Relaxed crystal structures

Tl3Sr2YO8 (P21/m), relaxed in r2SCAN:
{"group": "P2_1/m", "cell": {"a": 10.143, "b": 3.426, "c": 11.748, "beta": 89.25}, "sites": [["Sr", "2e", 0.7511, 0.25, 0.653], ["Sr", "2e", 0.2579, 0.25, 0.8516], ["Tl", "2e", 0.4201, 0.25, 0.1086], ["Y", "2e", 0.9216, 0.25, 0.3907], ["Tl", "2e", 0.4239, 0.25, 0.6105], ["Tl", "2e", 0.925, 0.25, 0.8898], ["O", "2e", 0.2113, 0.25, 0.1786], ["O", "2e", 0.7124, 0.25, 0.3206], ["O", "2e", 0.1203, 0.25, 0.4796], ["O", "2e", 0.6237, 0.25, 0.0233], ["O", "2e", 0.5207, 0.25, 0.7792], ["O", "2e", 0.0167, 0.25, 0.7194], ["O", "2e", 0.4132, 0.25, 0.4263], ["O", "2e", 0.9112, 0.25, 0.0735]]}

SrPbCdO4 (Pmc21), relaxed in r2SCAN:
{"group": "Pmc2_1", "cell": {"a": 3.376, "b": 11.725, "c": 10.033}, "sites": [["Sr", "2a", 0, 0.398, 0.754], ["Sr", "2b", 0.5, 0.0957, 0.2435], ["Cd", "2a", 0, 0.8559, 0.4244], ["Pb", "2b", 0.5, 0.6397, 0.5842], ["Cd", "2a", 0, 0.3586, 0.4175], ["Pb", "2b", 0.5, 0.1377, 0.5678], ["O", "2a", 0, 0.9177, 0.2062], ["O", "2b", 0.5, 0.5683, 0.7815], ["O", "2a", 0, 0.2365, 0.1378], ["O", "2b", 0.5, 0.2828, 0.8908], ["O", "2a", 0, 0.5298, 0.5271], ["O", "2b", 0.5, 0.9689, 0.494], ["O", "2a", 0, 0.1664, 0.4179], ["O", "2b", 0.5, 0.3147, 0.5885]]}

SrCo2O4 (Pnma), relaxed in PBEsol:
{"group": "Pnma", "cell": {"a": 8.997, "b": 2.949, "c": 10.375}, "sites": [["Sr", "4c", 0.7601, 0.25, 0.6631], ["Co", "4c", 0.419, 0.25, 0.0976], ["Co", "4c", 0.4411, 0.25, 0.6086], ["O", "4c", 0.1966, 0.25, 0.1453], ["O", "4c", 0.1094, 0.25, 0.4825], ["O", "4c", 0.5308, 0.25, 0.7884], ["O", "4c", 0.4287, 0.25, 0.428]]}

SrCaMn2O6 (P21/m), relaxed in r2SCAN:
{"group": "P2_1/m", "cell": {"a": 5.307, "b": 7.513, "c": 5.317, "beta": 90}, "sites": [["Ca", "2e", 0.015, 0.25, 1.0041], ["Sr", "2e", 0.5105, 0.25, 0.5051], ["Mn", "2c", 0, 0, 0.5], ["Mn", "2b", 0.5, 0, 0], ["O", "2e", 0.4701, 0.25, 0.0336], ["O", "2e", 1.0187, 0.25, 0.4526], ["O", "4f", 0.2693, 0.0092, 0.7305], ["O", "4f", 0.7773, 0.0314, 0.7772]]}

TlSrInO4 (P21/m), relaxed in r2SCAN:
{"group": "P2_1/m", "cell": {"a": 9.973, "b": 3.342, "c": 11.675, "beta": 90.04}, "sites": [["Sr", "2e", 0.7541, 0.25, 0.647], ["Sr", "2e", 0.2552, 0.25, 0.8433], ["Tl", "2e", 0.4199, 0.25, 0.1094], ["In", "2e", 0.919, 0.25, 0.3958], ["In", "2e", 0.4278, 0.25, 0.6078], ["Tl", "2e", 0.9269, 0.25, 0.8867], ["O", "2e", 0.2088, 0.25, 0.1838], ["O", "2e", 0.7075, 0.25, 0.3397], ["O", "2e", 0.1189, 0.25, 0.478], ["O", "2e", 0.6278, 0.25, 0.0227], ["O", "2e", 0.5127, 0.25, 0.7772], ["O", "2e", 0.0303, 0.25, 0.7136], ["O", "2e", 0.4213, 0.25, 0.4256], ["O", "2e", 0.9132, 0.25, 0.0752]]}

Tl3Sr2YO8 (Pmc21), relaxed in r2SCAN:
{"group": "Pmc2_1", "cell": {"a": 3.421, "b": 11.734, "c": 10.162}, "sites": [["Sr", "2a", 0, 0.4031, 0.754], ["Sr", "2b", 0.5, 0.1024, 0.2462], ["Y", "2a", 0, 0.8579, 0.4213], ["Tl", "2b", 0.5, 0.6408, 0.5804], ["Tl", "2a", 0, 0.3576, 0.4254], ["Tl", "2b", 0.5, 0.1366, 0.577], ["O", "2a", 0, 0.9299, 0.2145], ["O", "2b", 0.5, 0.5721, 0.7912], ["O", "2a", 0, 0.2272, 0.1255], ["O", "2b", 0.5, 0.2713, 0.8757], ["O", "2a", 0, 0.5282, 0.522], ["O", "2b", 0.5, 0.9656, 0.485], ["O", "2a", 0, 0.173, 0.4149], ["O", "2b", 0.5, 0.3218, 0.5874]]}

Tl3Sr2YO8 (P21/m), relaxed in r2SCAN:
{"group": "P2_1/m", "cell": {"a": 11.248, "b": 3.424, "c": 10.752, "beta": 90.9}, "sites": [["Sr", "2e", 0.1423, 0.25, 0.2525], ["Sr", "2e", 0.3582, 0.25, 0.7433], ["Y", "2e", 0.8841, 0.25, 0.0699], ["Tl", "2e", 0.8835, 0.25, 0.4325], ["Tl", "2e", 0.6145, 0.25, 0.5719], ["Tl", "2e", 0.614, 0.25, 0.9314], ["O", "2e", 0.8013, 0.25, 0.2582], ["O", "2e", 0.699, 0.25, 0.7583], ["O", "2e", 0.9675, 0.25, 0.6097], ["O", "2e", 0.984, 0.25, 0.8886], ["O", "2e", 0.5329, 0.25, 0.1105], ["O", "2e", 0.5234, 0.25, 0.3863], ["O", "2e", 0.2405, 0.25, -0.0059], ["O", "2e", 0.2561, 0.25, 0.4903]]}
